Relaxed crystal structures

Ca4CrN4 (Pnma), relaxed in r2SCAN:
{"group": "Pnma", "cell": {"a": 11.094, "b": 4.902, "c": 10.912}, "sites": [["Ca", "4c", 0.0582, 0.25, 0.1122], ["Ca", "4c", 0.2266, 0.25, 0.4758], ["Ca", "4c", 0.3716, 0.25, 0.159], ["Ca", "4c", 0.4076, 0.25, 0.815], ["Cr", "4c", 0.1321, 0.25, 0.8516], ["N", "4c", 0.076, 0.25, 0.33], ["N", "4c", 0.1664, 0.25, 0.6986], ["N", "4c", 0.2375, 0.25, 0.9701], ["N", "4c", 0.4861, 0.25, 0.6059]]}

NaCa4B3N6 (Im-3m), relaxed in r2SCAN:
{"group": "Im-3m", "cell": {"a": 7.22}, "sites": [["Na", "2a", 0, 0, 0], ["Ca", "8c", 0.25, 0.25, 0.25], ["B", "6b", 0, 0.5, 0.5], ["N", "12e", 0.3159, 0, 0]]}

Ca2BeN2 (C2/m), relaxed in r2SCAN:
{"group": "C2/m", "cell": {"a": 11.365, "b": 4.749, "c": 7.599, "beta": 135.18}, "sites": [["Ca", "4i", 0.8321, 0, 0.1972], ["Ca", "4i", 0.5995, 0, 0.3941], ["Be", "4i", 0.1213, 0, 0.0929], ["N", "4i", 0.3118, 0, 0.2195], ["N", "4i", 0.0571, 0, 0.2336]]}

Ca2BN (C2/m), relaxed in r2SCAN:
{"group": "C2/m", "cell": {"a": 12.89, "b": 3.558, "c": 9.296, "beta": 131.88}, "sites": [["Ca", "4i", 0.0603, 0, 0.3483], ["Ca", "4i", 0.2898, 0, 0.8839], ["B", "4i", 0.4268, 0, 0.3878], ["N", "4i", 0.3751, 0, 0.1999]]}

Ca2BN (Pnma), relaxed in r2SCAN:
{"group": "Pnma", "cell": {"a": 12.287, "b": 3.467, "c": 6.707}, "sites": [["Ca", "4c", 0.9251, 0.25, 0.6913], ["Ca", "4c", 0.8126, 0.25, 0.1527], ["B", "4c", 0.041, 0.25, 0.0185], ["N", "4c", 0.1489, 0.25, 0.1102]]}

Ca2BN (P21/c), relaxed in r2SCAN:
{"group": "P2_1/n", "cell": {"a": 6.518, "b": 13.183, "c": 3.533, "beta": 85.24}, "sites": [["Ca", "4e", 0.7313, 0.9401, 0.0502], ["Ca", "4e", 0.1873, 0.7958, -0.006], ["B", "4e", -0.024, 0.0608, 0.4976], ["N", "4e", 0.0767, 0.1554, 0.4824]]}
